Relaxed structures from a DFT study of the aqueous cleavage of the Si-Ge bond of SiH(OH)2-GeH3 (a cluster model of SiGe) by F⁻; 3 further explicit waters

They can include metastable forms and fragments. Learned potentials proposed many of the starting structures.

The reactants' complex (1 F, 1 Ge, 12 H, 5 O and 1 Si atoms, charge -1, singlet), relaxed in B3LYP-D4 in a continuum of water:
20
pbc="F F F"
O 0.616 -1.979 -0.905
Si 0.951 -1.714 0.68
O -0.321 -2.033 1.683
Ge 1.681 0.546 1.009
F -0.514 -0.106 -2.15
O -2.269 0.987 -0.623
O 1.409 1.551 -2.779
O -2.159 -0.088 1.854
H 0.152 -1.241 -1.422
H 1.993 -2.7 1.051
H -1.019 -1.327 1.771
H 0.55 1.565 0.753
H 2.847 0.914 0.061
H 2.183 0.775 2.453
H -3.131 0.854 -1.045
H -1.603 0.557 -1.238
H 1.99 1.576 -2.004
H 0.68 0.923 -2.525
H -1.825 0.617 2.429
H -2.211 0.322 0.949

The products' complex (1 F, 1 Ge, 12 H, 5 O and 1 Si atoms, charge -1, singlet), relaxed in B3LYP-D4 in a continuum of water:
20
pbc="F F F"
O 0.777 -1.292 -0.721
Si 2.106 -0.513 -0.367
O 2.299 -0.091 1.211
Ge -1.447 2.029 -0.478
F 2.18 0.903 -1.203
O 0.139 -0.256 2.86
O -1.216 -1.589 0.933
O -0.527 -0.885 -2.993
H -2.464 0.874 -0.436
H 3.362 -1.182 -0.773
H 1.519 -0.133 1.824
H -2.181 3.357 -0.214
H -0.793 2.081 -1.869
H -0.371 1.814 0.596
H -0.444 -0.766 2.236
H 0.31 -0.86 3.598
H -1.925 -1.018 0.599
H -0.459 -1.476 0.27
H -0.019 -1.024 -2.139
H -0.846 0.027 -2.935

An intermediate (1 F, 1 Ge, 12 H, 5 O and 1 Si atoms, charge -1, singlet), relaxed in B3LYP-D4 in a continuum of water:
20
pbc="F F F"
O 0.487 -0.331 -1.945
Si 1.543 0.527 -0.802
O 0.466 1.847 -0.698
Ge 1.375 -1.282 0.776
F 2.608 1.32 0.396
O -1.927 -1.281 -1.27
O -1.653 0.475 2.738
O -2.092 1.14 0.103
H 0.42 0.096 -2.813
H 2.649 0.654 -1.796
H 0.794 2.543 -0.107
H 1.023 -0.781 2.204
H 2.732 -2.018 0.954
H 0.342 -2.397 0.461
H -1.014 -0.976 -1.538
H -1.765 -1.999 -0.64
H -1.812 0.714 1.791
H -0.796 0.021 2.726
H -2.174 0.268 -0.347
H -1.207 1.46 -0.192

An intermediate (1 F, 1 Ge, 12 H, 5 O and 1 Si atoms, charge -1, singlet), relaxed in B3LYP-D4 in a continuum of water:
20
pbc="F F F"
O -0.228 1.886 -1.475
Si -0.478 2.334 0.057
O -0.846 1.102 1.063
Ge -2.357 -1.478 -0.247
F 0.883 2.955 0.688
O 1.249 -0.264 2.277
O 0.769 -0.492 -1.98
O 2.632 -0.812 -0.02
H 0.17 0.983 -1.685
H -1.455 3.428 0.08
H -1.388 0.316 0.699
H -3.676 -1.45 -1.146
H -1.435 -2.112 -1.401
H -2.677 -2.882 0.443
H 0.493 0.261 1.928
H 1.719 0.339 2.873
H 2.173 -0.638 0.841
H 1.447 -0.661 -1.276
H 2.973 -1.717 0.052
H 0.032 -1.099 -1.771

A reactant or product on its own (1 Ge, 6 H, 2 O and 1 Si atoms, singlet), relaxed in B3LYP-D4 in a continuum of water:
10
pbc="F F F"
O -0.442 -1.701 1.087
Si 0.398 -0.875 -0.08
O 1.96 -0.558 0.377
Ge -0.744 1.148 -0.652
H -0.823 -1.207 1.831
H 0.532 -1.844 -1.187
H 2.138 0.203 0.952
H -0.826 2.081 0.575
H -0.011 1.902 -1.78
H -2.182 0.85 -1.123

A reactant or product on its own (1 F, 3 H, 2 O and 1 Si atoms, singlet), relaxed in B3LYP-D4 in a continuum of water:
7
pbc="F F F"
O -0.357 -1.376 -0.333
Si -0.081 0.226 -0.416
O -0.32 1.043 0.971
F 1.457 0.446 -0.872
H 0.109 -1.949 0.297
H -0.956 0.791 -1.438
H 0.148 0.819 1.791
